Relaxed structures: Fm-3m Al(111) on Fd-3m La2Zr2O7(110)

24 cells of Al(111) on 2 of La2Zr2O7(110), with [01-1] along [001]; the film is strained by +4.3% and −4.2% in the plane and +0.4% along its normal. The learned potential PET-MAD placed the film on the substrate, for up to three pairs of terminations. DFT then relaxed up to 6 Å on each side of the interface, with the rest of the substrate held and the rest of the film rigid, and the same atoms of each slab alone.

The interface (Al144La40O140Zr40), relaxed in r2SCAN+rVV10:
364
Lattice="0 10.7837 0 -15.2505 0 0 0 0 48" pbc="T T F"
O -13.551 8.136 7.2
O -9.325 8.134 7.205
O -5.926 8.136 7.2
O -1.7 8.134 7.205
La -11.441 9.623 7.428
La -3.816 9.623 7.428
Zr -7.626 9.255 7.525
Zr 0 9.255 7.525
O -13.758 0.008 7.752
O -9.119 0.007 7.751
O -6.133 0.008 7.752
O -1.494 0.007 7.751
O -11.437 0.68 9.073
O -3.811 0.68 9.073
La -13.323 6.744 9.205
La -9.553 6.744 9.2
La -5.698 6.744 9.205
La -1.928 6.744 9.2
O -11.441 8.34 9.239
O -3.816 8.34 9.239
O -7.625 2.134 9.294
O 0 2.134 9.294
O -11.438 5.228 9.283
O -3.812 5.228 9.283
Zr -13.441 1.202 9.369
Zr -9.435 1.199 9.368
Zr -5.816 1.202 9.369
Zr -1.81 1.199 9.368
O -7.625 5.549 9.352
O 0 5.549 9.352
O -15.248 8.571 9.358
O -7.623 8.571 9.358
O -12.997 2.711 10.745
O -9.882 2.712 10.741
O -5.372 2.711 10.745
O -2.257 2.712 10.741
O -13.654 10.747 10.891
O -9.223 10.748 10.893
O -6.028 10.747 10.891
O -1.598 10.748 10.893
La -7.627 4.053 11.046
La -0.002 4.053 11.046
Zr -11.439 4.118 11.051
Zr -3.814 4.118 11.051
La -11.439 9.314 11.281
La -3.813 9.314 11.281
Zr -7.625 9.361 11.272
Zr 0 9.361 11.272
O -13.654 8.108 11.533
O -9.223 8.105 11.529
O -6.028 8.108 11.533
O -1.598 8.105 11.529
O -13.009 5.39 11.555
O -9.87 5.387 11.56
O -5.384 5.39 11.555
O -2.245 5.387 11.56
O -11.438 0 13.091
O -3.813 0 13.091
La -13.344 1.348 13.091
La -9.532 1.348 13.091
La -5.719 1.348 13.091
La -1.906 1.348 13.091
O -7.625 2.696 13.091
O 0 2.696 13.091
O -11.438 3.158 13.091
O -3.813 3.158 13.091
O -7.625 5.854 13.091
O 0 5.854 13.091
Zr -13.344 6.74 13.091
Zr -9.532 6.74 13.091
Zr -5.719 6.74 13.091
Zr -1.906 6.74 13.091
O -11.438 7.626 13.091
O -3.813 7.626 13.091
O -7.625 10.322 13.091
O 0 10.322 13.091
O -13.017 5.392 14.67
O -9.858 5.392 14.67
O -5.392 5.392 14.67
O -2.233 5.392 14.67
O -13.671 8.088 14.67
O -9.205 8.088 14.67
O -6.046 8.088 14.67
O -1.579 8.088 14.67
Zr -11.438 4.044 14.997
La -7.625 4.044 14.997
Zr -3.813 4.044 14.997
La 0 4.044 14.997
La -11.438 9.436 14.997
Zr -7.625 9.436 14.997
La -3.813 9.436 14.997
Zr 0 9.436 14.997
O -13.671 0 15.324
O -9.205 0 15.324
O -6.046 0 15.324
O -1.579 0 15.324
O -13.017 2.696 15.324
O -9.858 2.696 15.324
O -5.392 2.696 15.324
O -2.233 2.696 15.324
O -11.438 0.462 16.903
O -3.813 0.462 16.903
Zr -13.344 1.348 16.903
Zr -9.532 1.348 16.903
Zr -5.719 1.348 16.903
Zr -1.906 1.348 16.903
O -7.625 2.234 16.903
O 0 2.234 16.903
O -11.438 4.93 16.903
O -3.813 4.93 16.903
O -7.625 5.392 16.903
O 0 5.392 16.903
La -13.344 6.74 16.903
La -9.532 6.74 16.903
La -5.719 6.74 16.903
La -1.906 6.74 16.903
O -11.438 8.088 16.903
O -3.813 8.088 16.903
O -7.625 8.55 16.903
O 0 8.55 16.903
O -13.671 0 18.483
O -9.205 0 18.483
O -6.046 0 18.483
O -1.579 0 18.483
O -13.017 2.696 18.483
O -9.858 2.696 18.483
O -5.392 2.696 18.483
O -2.233 2.696 18.483
Zr -11.438 4.044 18.809
La -7.625 4.044 18.809
Zr -3.813 4.044 18.809
La 0 4.044 18.809
La -11.438 9.436 18.809
Zr -7.625 9.436 18.809
La -3.813 9.436 18.809
Zr 0 9.436 18.809
O -13.017 5.392 19.136
O -9.858 5.392 19.136
O -5.392 5.392 19.136
O -2.233 5.392 19.136
O -13.671 8.088 19.136
O -9.205 8.088 19.136
O -6.046 8.088 19.136
O -1.579 8.088 19.136
O -11.438 0 20.716
O -3.813 0 20.716
La -13.344 1.348 20.716
La -9.532 1.348 20.716
La -5.719 1.348 20.716
La -1.906 1.348 20.716
O -7.625 2.696 20.716
O 0 2.696 20.716
O -11.438 3.158 20.716
O -3.813 3.158 20.716
O -7.625 5.854 20.716
O 0 5.854 20.716
Zr -13.344 6.74 20.716
Zr -9.532 6.74 20.716
Zr -5.719 6.74 20.716
Zr -1.906 6.74 20.716
O -11.438 7.626 20.716
O -3.813 7.626 20.716
O -7.625 10.322 20.716
O 0 10.322 20.716
O -5.381 5.389 22.25
O -2.246 5.386 22.247
O -13 5.414 22.272
O -9.876 5.411 22.268
O -13.665 8.115 22.275
O -9.207 8.122 22.263
O -6.046 8.102 22.287
O -1.577 8.101 22.287
La -11.43 9.279 22.528
La -3.812 9.286 22.532
Zr -15.241 9.381 22.593
Zr -7.633 9.381 22.59
La -15.233 4.075 22.711
Zr -11.438 4.128 22.737
La -7.649 4.084 22.707
Zr -3.812 4.092 22.719
O -13.614 10.779 22.931
O -9.26 10.779 22.933
O -5.978 10.764 22.935
O -1.646 10.761 22.938
O -13.042 2.744 22.992
O -9.836 2.743 22.991
O -5.413 2.711 22.976
O -2.217 2.706 22.984
Zr -13.432 1.295 24.425
Zr -9.446 1.297 24.425
Zr -5.798 1.292 24.418
Zr -1.829 1.281 24.428
O -15.22 5.529 24.436
O -7.657 5.527 24.446
O -11.437 5.194 24.527
O -3.814 5.156 24.485
La -5.694 6.677 24.541
La -1.932 6.678 24.536
O -15.209 8.559 24.497
O -7.664 8.552 24.494
O -7.615 2.174 24.575
O -0.014 2.169 24.577
La -13.315 6.717 24.642
O -11.431 8.308 24.601
O -3.815 8.305 24.61
La -9.565 6.706 24.678
O -11.439 0.999 24.881
O -3.815 1.044 24.916
O -6.047 10.602 25.868
O -1.591 10.586 25.877
O -13.765 10.699 25.89
O -9.115 10.697 25.888
Zr -7.615 9.363 26.328
Zr -0.011 9.354 26.343
La -11.447 9.807 26.409
La -3.831 9.785 26.408
O -6.181 7.708 26.668
O -1.416 7.677 26.652
O -13.558 8.117 26.795
O -9.292 8.107 26.8
Al -1.35 7.082 28.341
Al -6.175 7.115 28.365
Al -13.691 8.136 28.617
Al -9.121 8.117 28.616
Al -13.909 2.837 29.145
Al -8.814 2.835 29.142
Al -3.742 2.936 29.133
Al -6.236 4.365 29.104
Al -1.248 4.35 29.082
Al -3.751 5.658 29.114
Al -13.85 0.106 29.181
Al -8.838 0.09 29.162
Al -11.36 1.472 29.163
Al -6.264 1.609 29.165
Al -1.189 1.587 29.156
Al -11.36 4.146 29.157
Al -13.962 5.532 29.164
Al -8.734 5.551 29.199
Al -11.411 6.781 29.287
Al -1.1 9.626 29.299
Al -6.265 9.68 29.27
Al -3.706 0.269 29.38
Al -3.725 8.331 29.36
Al -11.364 9.525 29.482
Al -14.833 6.933 31.437
Al -7.187 8.237 31.435
Al -7.184 0.179 31.506
Al -14.8 1.541 31.489
Al -9.725 1.507 31.488
Al -4.649 1.58 31.527
Al -12.262 2.856 31.483
Al -7.183 2.888 31.482
Al -2.105 2.908 31.481
Al -14.834 4.242 31.474
Al -9.717 4.216 31.497
Al -4.636 4.263 31.468
Al -12.271 5.524 31.526
Al -7.157 5.578 31.497
Al -2.101 5.606 31.469
Al -9.7 6.917 31.484
Al -4.666 6.931 31.486
Al -2.051 8.268 31.529
Al -14.758 9.605 31.515
Al -9.653 9.579 31.549
Al -12.264 0.174 31.556
Al -2.059 0.206 31.554
Al -12.315 8.206 31.557
Al -4.627 9.637 31.579
Al -10.614 0.182 33.8
Al -5.531 0.182 33.8
Al -0.447 0.182 33.8
Al -13.156 1.53 33.8
Al -8.072 1.53 33.8
Al -2.989 1.53 33.8
Al -10.614 2.877 33.8
Al -5.531 2.877 33.8
Al -0.447 2.877 33.8
Al -13.156 4.226 33.8
Al -8.072 4.226 33.8
Al -2.989 4.226 33.8
Al -10.614 5.573 33.8
Al -5.531 5.573 33.8
Al -0.447 5.573 33.8
Al -13.156 6.921 33.8
Al -8.072 6.921 33.8
Al -2.989 6.921 33.8
Al -10.614 8.269 33.8
Al -5.531 8.269 33.8
Al -0.447 8.269 33.8
Al -13.156 9.617 33.8
Al -8.072 9.617 33.8
Al -2.989 9.617 33.8
Al -14.003 0.182 36.105
Al -8.92 0.182 36.105
Al -3.836 0.182 36.105
Al -11.462 1.53 36.105
Al -6.378 1.53 36.105
Al -1.294 1.53 36.105
Al -14.003 2.877 36.105
Al -8.92 2.877 36.105
Al -3.836 2.877 36.105
Al -11.462 4.226 36.105
Al -6.378 4.226 36.105
Al -1.294 4.226 36.105
Al -14.003 5.573 36.105
Al -8.92 5.573 36.105
Al -3.836 5.573 36.105
Al -11.462 6.921 36.105
Al -6.378 6.921 36.105
Al -1.294 6.921 36.105
Al -14.003 8.269 36.105
Al -8.92 8.269 36.105
Al -3.836 8.269 36.105
Al -11.462 9.617 36.105
Al -6.378 9.617 36.105
Al -1.294 9.617 36.105
Al -12.365 0.176 38.399
Al -7.282 0.176 38.399
Al -2.198 0.176 38.399
Al -14.907 1.524 38.399
Al -9.823 1.524 38.399
Al -4.74 1.524 38.399
Al -12.365 2.872 38.399
Al -7.282 2.872 38.399
Al -2.198 2.872 38.399
Al -14.907 4.22 38.399
Al -9.823 4.22 38.399
Al -4.74 4.22 38.399
Al -12.365 5.568 38.399
Al -7.282 5.568 38.399
Al -2.198 5.568 38.399
Al -14.907 6.916 38.399
Al -9.823 6.916 38.399
Al -4.74 6.916 38.399
Al -12.365 8.264 38.399
Al -7.282 8.264 38.399
Al -2.198 8.264 38.399
Al -14.907 9.612 38.399
Al -9.823 9.612 38.399
Al -4.74 9.612 38.399
Al -10.699 0.168 40.719
Al -5.615 0.168 40.719
Al -0.532 0.168 40.719
Al -13.24 1.516 40.719
Al -8.157 1.516 40.719
Al -3.073 1.516 40.719
Al -10.699 2.864 40.719
Al -5.615 2.864 40.719
Al -0.532 2.864 40.719
Al -13.24 4.212 40.719
Al -8.157 4.212 40.719
Al -3.073 4.212 40.719
Al -10.699 5.56 40.719
Al -5.615 5.56 40.719
Al -0.532 5.56 40.719
Al -13.24 6.908 40.719
Al -8.157 6.908 40.719
Al -3.073 6.908 40.719
Al -10.699 8.256 40.719
Al -5.615 8.256 40.719
Al -0.532 8.256 40.719
Al -13.24 9.604 40.719
Al -8.157 9.604 40.719
Al -3.073 9.604 40.719

The strained slab of Fm-3m Al(111) alone (Al144), relaxed in r2SCAN+rVV10:
144
Lattice="0 10.7837 0 -15.2505 0 0 0 0 25.6" pbc="T T F"
Al -13.877 0.179 7.034
Al -8.794 0.181 7.035
Al -3.71 0.18 7.034
Al -11.336 1.528 7.035
Al -6.252 1.528 7.034
Al -1.169 1.527 7.035
Al -13.877 2.875 7.035
Al -8.794 2.875 7.036
Al -3.711 2.875 7.035
Al -11.336 4.223 7.036
Al -6.252 4.224 7.035
Al -1.168 4.22 7.035
Al -13.878 5.571 7.036
Al -8.794 5.572 7.034
Al -3.709 5.571 7.035
Al -11.335 6.919 7.035
Al -6.252 6.917 7.037
Al -1.166 6.914 7.039
Al -13.877 8.265 7.032
Al -8.793 8.266 7.037
Al -3.711 8.268 7.034
Al -11.335 9.615 7.035
Al -6.253 9.616 7.035
Al -1.168 9.616 7.034
Al -12.234 0.177 9.355
Al -7.15 0.178 9.354
Al -2.067 0.177 9.355
Al -14.776 1.525 9.355
Al -9.692 1.526 9.355
Al -4.608 1.526 9.355
Al -12.234 2.873 9.355
Al -7.151 2.874 9.356
Al -2.067 2.873 9.355
Al -14.775 4.221 9.355
Al -9.692 4.221 9.355
Al -4.609 4.221 9.355
Al -12.233 5.569 9.355
Al -7.151 5.569 9.354
Al -2.067 5.569 9.355
Al -14.776 6.917 9.356
Al -9.692 6.917 9.355
Al -4.608 6.917 9.356
Al -12.233 8.265 9.356
Al -7.15 8.265 9.356
Al -2.067 8.266 9.355
Al -14.776 9.613 9.355
Al -9.692 9.612 9.356
Al -4.608 9.613 9.355
Al -10.6 0.18 11.649
Al -5.517 0.18 11.649
Al -0.433 0.18 11.649
Al -13.142 1.528 11.649
Al -8.058 1.528 11.649
Al -2.975 1.528 11.649
Al -10.6 2.876 11.649
Al -5.517 2.876 11.649
Al -0.433 2.876 11.649
Al -13.142 4.224 11.649
Al -8.058 4.224 11.649
Al -2.975 4.224 11.649
Al -10.6 5.572 11.649
Al -5.517 5.572 11.649
Al -0.433 5.572 11.649
Al -13.142 6.92 11.649
Al -8.058 6.92 11.649
Al -2.975 6.92 11.649
Al -10.6 8.268 11.649
Al -5.517 8.268 11.649
Al -0.433 8.268 11.649
Al -13.142 9.616 11.649
Al -8.058 9.616 11.649
Al -2.975 9.616 11.649
Al -13.989 0.18 13.954
Al -8.906 0.18 13.954
Al -3.822 0.18 13.954
Al -11.447 1.528 13.954
Al -6.364 1.528 13.954
Al -1.28 1.528 13.954
Al -13.989 2.876 13.954
Al -8.906 2.876 13.954
Al -3.822 2.876 13.954
Al -11.447 4.224 13.954
Al -6.364 4.224 13.954
Al -1.28 4.224 13.954
Al -13.989 5.572 13.954
Al -8.906 5.572 13.954
Al -3.822 5.572 13.954
Al -11.447 6.92 13.954
Al -6.364 6.92 13.954
Al -1.28 6.92 13.954
Al -13.989 8.268 13.954
Al -8.906 8.268 13.954
Al -3.822 8.268 13.954
Al -11.447 9.616 13.954
Al -6.364 9.616 13.954
Al -1.28 9.616 13.954
Al -12.351 0.175 16.247
Al -7.268 0.175 16.247
Al -2.184 0.175 16.247
Al -14.893 1.523 16.247
Al -9.809 1.523 16.247
Al -4.726 1.523 16.247
Al -12.351 2.871 16.247
Al -7.268 2.871 16.247
Al -2.184 2.871 16.247
Al -14.893 4.219 16.247
Al -9.809 4.219 16.247
Al -4.726 4.219 16.247
Al -12.351 5.567 16.247
Al -7.268 5.567 16.247
Al -2.184 5.567 16.247
Al -14.893 6.915 16.247
Al -9.809 6.915 16.247
Al -4.726 6.915 16.247
Al -12.351 8.263 16.247
Al -7.268 8.263 16.247
Al -2.184 8.263 16.247
Al -14.893 9.611 16.247
Al -9.809 9.611 16.247
Al -4.726 9.611 16.247
Al -10.685 0.167 18.568
Al -5.601 0.167 18.568
Al -0.517 0.167 18.568
Al -13.226 1.515 18.568
Al -8.143 1.515 18.568
Al -3.059 1.515 18.568
Al -10.685 2.863 18.568
Al -5.601 2.863 18.568
Al -0.517 2.863 18.568
Al -13.226 4.211 18.568
Al -8.143 4.211 18.568
Al -3.059 4.211 18.568
Al -10.685 5.559 18.568
Al -5.601 5.559 18.568
Al -0.517 5.559 18.568
Al -13.226 6.907 18.568
Al -8.143 6.907 18.568
Al -3.059 6.907 18.568
Al -10.685 8.255 18.568
Al -5.601 8.255 18.568
Al -0.517 8.255 18.568
Al -13.226 9.603 18.568
Al -8.143 9.603 18.568
Al -3.059 9.603 18.568
